Relaxed crystal structures

DyAl2Si2 (P-3m1), relaxed in r2SCAN:
{"group": "P-3m1", "cell": {"a": 4.173, "c": 6.592}, "sites": [["Dy", "1a", 0, 0, 0], ["Al", "2d", "1/3", "2/3", 0.3571], ["Si", "2d", "1/3", "2/3", 0.7396]]}
